Relaxed structures: Hf2NiSi2

Biaxial strain was applied to Hf2NiSi2 in the (001) plane. Positive strain is tensile. Indices refer to the conventional cell of the ordered crystal (C2/m). The atoms and the rest of the lattice relaxed, so that the only stress is the imposed one.

Hf2NiSi2 (C2/m), relaxed in PBEsol:
{"group": "C2/m", "cell": {"a": 9.621, "b": 3.837, "c": 9.34, "beta": 117.73}, "sites": [["Hf", "4i", 0.0033, 0, 0.1761], ["Hf", "4i", 0.1892, 0, 0.6031], ["Ni", "4i", 0.2182, 0.5, 0.8514], ["Si", "4i", 0.0203, 0.5, 0.3821], ["Si", "4i", 0.1457, 0.5, 0.0639]]}

Hf2NiSi2 (C2/m), relaxed in HSE06:
{"group": "C2/m", "cell": {"a": 9.653, "b": 3.878, "c": 9.392, "beta": 118.02}, "sites": [["Hf", "4i", 0.0019, 0, 0.1761], ["Hf", "4i", 0.1884, 0, 0.6008], ["Ni", "4i", 0.2206, 0.5, 0.8542], ["Si", "4i", 0.0179, 0.5, 0.3805], ["Si", "4i", 0.1456, 0.5, 0.0646]]}

Hf2NiSi2 (C2/m), relaxed in HSE12s:
{"group": "C2/m", "cell": {"a": 9.663, "b": 3.872, "c": 9.384, "beta": 118.07}, "sites": [["Hf", "4i", 0.0015, 0, 0.176], ["Hf", "4i", 0.1891, 0, 0.6004], ["Ni", "4i", 0.2208, 0.5, 0.8561], ["Si", "4i", 0.0167, 0.5, 0.3803], ["Si", "4i", 0.1453, 0.5, 0.0654]]}

Hf2NiSi2 (C2/m), -2.4% biaxial strain in the (001) plane, relaxed in r2SCAN:
{"group": "C2/m", "cell": {"a": 9.433, "b": 3.762, "c": 9.483, "beta": 116.81}, "sites": [["Hf", "4i", 0.003, 0, 0.1758], ["Hf", "4i", 0.1898, 0, 0.6045], ["Ni", "4i", 0.2164, 0.5, 0.8449], ["Si", "4i", 0.0214, 0.5, 0.3837], ["Si", "4i", 0.1475, 0.5, 0.0602]]}

Hf2NiSi2 (C2/m), -2.4% biaxial strain in the (001) plane, relaxed in PBEsol:
{"group": "C2/m", "cell": {"a": 9.39, "b": 3.745, "c": 9.441, "beta": 116.68}, "sites": [["Hf", "4i", 0.0038, 0, 0.1762], ["Hf", "4i", 0.1896, 0, 0.6048], ["Ni", "4i", 0.2156, 0.5, 0.8437], ["Si", "4i", 0.0225, 0.5, 0.3841], ["Si", "4i", 0.1477, 0.5, 0.0596]]}

Hf2NiSi2 (C2/m), -2.4% biaxial strain in the (001) plane, relaxed in HSE06:
{"group": "C2/m", "cell": {"a": 9.423, "b": 3.785, "c": 9.486, "beta": 117.01}, "sites": [["Hf", "4i", 0.0025, 0, 0.1757], ["Hf", "4i", 0.1885, 0, 0.6028], ["Ni", "4i", 0.218, 0.5, 0.8467], ["Si", "4i", 0.0205, 0.5, 0.3823], ["Si", "4i", 0.1475, 0.5, 0.0604]]}

Hf2NiSi2 (C2/m), -2.4% biaxial strain in the (001) plane, relaxed in HSE12s:
{"group": "C2/m", "cell": {"a": 9.429, "b": 3.779, "c": 9.474, "beta": 117.06}, "sites": [["Hf", "4i", 0.0021, 0, 0.1757], ["Hf", "4i", 0.1892, 0, 0.6026], ["Ni", "4i", 0.2183, 0.5, 0.8485], ["Si", "4i", 0.0194, 0.5, 0.3821], ["Si", "4i", 0.147, 0.5, 0.0612]]}

Hf2NiSi2 (C2/m), -1.2% biaxial strain in the (001) plane, relaxed in r2SCAN:
{"group": "C2/m", "cell": {"a": 9.55, "b": 3.808, "c": 9.436, "beta": 117.33}, "sites": [["Hf", "4i", 0.0027, 0, 0.1757], ["Hf", "4i", 0.1896, 0, 0.6038], ["Ni", "4i", 0.2176, 0.5, 0.8482], ["Si", "4i", 0.0205, 0.5, 0.3827], ["Si", "4i", 0.1466, 0.5, 0.0622]]}

Hf2NiSi2 (C2/m), -1.2% biaxial strain in the (001) plane, relaxed in PBEsol:
{"group": "C2/m", "cell": {"a": 9.505, "b": 3.791, "c": 9.393, "beta": 117.22}, "sites": [["Hf", "4i", 0.0034, 0, 0.176], ["Hf", "4i", 0.1894, 0, 0.6041], ["Ni", "4i", 0.2169, 0.5, 0.8469], ["Si", "4i", 0.0216, 0.5, 0.3831], ["Si", "4i", 0.1469, 0.5, 0.0616]]}

Hf2NiSi2 (C2/m), -1.2% biaxial strain in the (001) plane, relaxed in HSE06:
{"group": "C2/m", "cell": {"a": 9.539, "b": 3.831, "c": 9.442, "beta": 117.53}, "sites": [["Hf", "4i", 0.0021, 0, 0.1757], ["Hf", "4i", 0.1884, 0, 0.602], ["Ni", "4i", 0.2192, 0.5, 0.8498], ["Si", "4i", 0.0195, 0.5, 0.3814], ["Si", "4i", 0.1467, 0.5, 0.0624]]}

Hf2NiSi2 (C2/m), -1.2% biaxial strain in the (001) plane, relaxed in HSE12s:
{"group": "C2/m", "cell": {"a": 9.545, "b": 3.826, "c": 9.432, "beta": 117.57}, "sites": [["Hf", "4i", 0.0017, 0, 0.1756], ["Hf", "4i", 0.1891, 0, 0.6017], ["Ni", "4i", 0.2195, 0.5, 0.8517], ["Si", "4i", 0.0183, 0.5, 0.3812], ["Si", "4i", 0.1463, 0.5, 0.0632]]}

Hf2NiSi2 (C2/m), +1.2% biaxial strain in the (001) plane, relaxed in r2SCAN:
{"group": "C2/m", "cell": {"a": 9.782, "b": 3.9, "c": 9.321, "beta": 118.36}, "sites": [["Hf", "4i", 0.0033, 0, 0.1769], ["Hf", "4i", 0.1894, 0, 0.6007], ["Ni", "4i", 0.2206, 0.5, 0.8603], ["Si", "4i", 0.0168, 0.5, 0.3804], ["Si", "4i", 0.1435, 0.5, 0.0673]]}

Hf2NiSi2 (C2/m), +1.2% biaxial strain in the (001) plane, relaxed in PBEsol:
{"group": "C2/m", "cell": {"a": 9.736, "b": 3.883, "c": 9.277, "beta": 118.24}, "sites": [["Hf", "4i", 0.0038, 0, 0.1768], ["Hf", "4i", 0.1891, 0, 0.6013], ["Ni", "4i", 0.2198, 0.5, 0.8581], ["Si", "4i", 0.0183, 0.5, 0.3808], ["Si", "4i", 0.144, 0.5, 0.0666]]}

Hf2NiSi2 (C2/m), +1.2% biaxial strain in the (001) plane, relaxed in HSE06:
{"group": "C2/m", "cell": {"a": 9.771, "b": 3.924, "c": 9.328, "beta": 118.5}, "sites": [["Hf", "4i", 0.0023, 0, 0.1771], ["Hf", "4i", 0.1887, 0, 0.5986], ["Ni", "4i", 0.2221, 0.5, 0.8613], ["Si", "4i", 0.0155, 0.5, 0.3794], ["Si", "4i", 0.1438, 0.5, 0.0676]]}

Hf2NiSi2 (C2/m), +1.2% biaxial strain in the (001) plane, relaxed in HSE12s:
{"group": "C2/m", "cell": {"a": 9.777, "b": 3.919, "c": 9.332, "beta": 118.54}, "sites": [["Hf", "4i", 0.0019, 0, 0.1768], ["Hf", "4i", 0.189, 0, 0.5985], ["Ni", "4i", 0.2222, 0.5, 0.8617], ["Si", "4i", 0.0149, 0.5, 0.3793], ["Si", "4i", 0.144, 0.5, 0.0675]]}

Hf2NiSi2 (C2/m), +2.4% biaxial strain in the (001) plane, relaxed in r2SCAN:
{"group": "C2/m", "cell": {"a": 9.898, "b": 3.947, "c": 9.277, "beta": 118.89}, "sites": [["Hf", "4i", 0.0043, 0, 0.1776], ["Hf", "4i", 0.189, 0, 0.5985], ["Ni", "4i", 0.2222, 0.5, 0.8661], ["Si", "4i", 0.0148, 0.5, 0.379], ["Si", "4i", 0.1424, 0.5, 0.0689]]}

Hf2NiSi2 (C2/m), +2.4% biaxial strain in the (001) plane, relaxed in PBEsol:
{"group": "C2/m", "cell": {"a": 9.852, "b": 3.929, "c": 9.232, "beta": 118.77}, "sites": [["Hf", "4i", 0.0046, 0, 0.1775], ["Hf", "4i", 0.1887, 0, 0.5992], ["Ni", "4i", 0.2216, 0.5, 0.8639], ["Si", "4i", 0.0165, 0.5, 0.3794], ["Si", "4i", 0.1428, 0.5, 0.0683]]}

Hf2NiSi2 (C2/m), +2.4% biaxial strain in the (001) plane, relaxed in HSE06:
{"group": "C2/m", "cell": {"a": 9.886, "b": 3.971, "c": 9.287, "beta": 119.0}, "sites": [["Hf", "4i", 0.0034, 0, 0.178], ["Hf", "4i", 0.1886, 0, 0.5967], ["Ni", "4i", 0.2235, 0.5, 0.8664], ["Si", "4i", 0.0137, 0.5, 0.3782], ["Si", "4i", 0.1427, 0.5, 0.0689]]}

Hf2NiSi2 (C2/m), +2.4% biaxial strain in the (001) plane, relaxed in HSE12s:
{"group": "C2/m", "cell": {"a": 9.893, "b": 3.965, "c": 9.296, "beta": 119.03}, "sites": [["Hf", "4i", 0.0029, 0, 0.1776], ["Hf", "4i", 0.1888, 0, 0.5967], ["Ni", "4i", 0.2234, 0.5, 0.8661], ["Si", "4i", 0.0133, 0.5, 0.3782], ["Si", "4i", 0.1431, 0.5, 0.0685]]}

Hf2NiSi2 (C2/m), +2.4% biaxial strain in the (001) plane, other dimensions held, relaxed in r2SCAN:
{"group": "C2/m", "cell": {"a": 9.898, "b": 3.947, "c": 9.435, "beta": 118.4}, "sites": [["Hf", "4i", 0.0025, 0, 0.1763], ["Hf", "4i", 0.1893, 0, 0.6005], ["Ni", "4i", 0.2206, 0.5, 0.8605], ["Si", "4i", 0.0165, 0.5, 0.3801], ["Si", "4i", 0.1439, 0.5, 0.0676]]}

Hf2NiSi2 (C2/m), +2.4% biaxial strain in the (001) plane, other dimensions held, relaxed in PBEsol:
{"group": "C2/m", "cell": {"a": 9.852, "b": 3.929, "c": 9.388, "beta": 118.29}, "sites": [["Hf", "4i", 0.003, 0, 0.1762], ["Hf", "4i", 0.189, 0, 0.6012], ["Ni", "4i", 0.2199, 0.5, 0.8584], ["Si", "4i", 0.018, 0.5, 0.3805], ["Si", "4i", 0.1444, 0.5, 0.0669]]}

Hf2NiSi2 (C2/m), +2.4% biaxial strain in the (001) plane, other dimensions held, relaxed in HSE06:
{"group": "C2/m", "cell": {"a": 9.886, "b": 3.971, "c": 9.442, "beta": 118.58}, "sites": [["Hf", "4i", 0.0014, 0, 0.1765], ["Hf", "4i", 0.1887, 0, 0.5983], ["Ni", "4i", 0.2223, 0.5, 0.862], ["Si", "4i", 0.015, 0.5, 0.3791], ["Si", "4i", 0.1441, 0.5, 0.0681]]}

Hf2NiSi2 (C2/m), +2.4% biaxial strain in the (001) plane, other dimensions held, relaxed in HSE12s:
{"group": "C2/m", "cell": {"a": 9.893, "b": 3.965, "c": 9.436, "beta": 118.62}, "sites": [["Hf", "4i", 0.0011, 0, 0.1763], ["Hf", "4i", 0.189, 0, 0.5982], ["Ni", "4i", 0.2224, 0.5, 0.8626], ["Si", "4i", 0.0144, 0.5, 0.379], ["Si", "4i", 0.1442, 0.5, 0.0681]]}
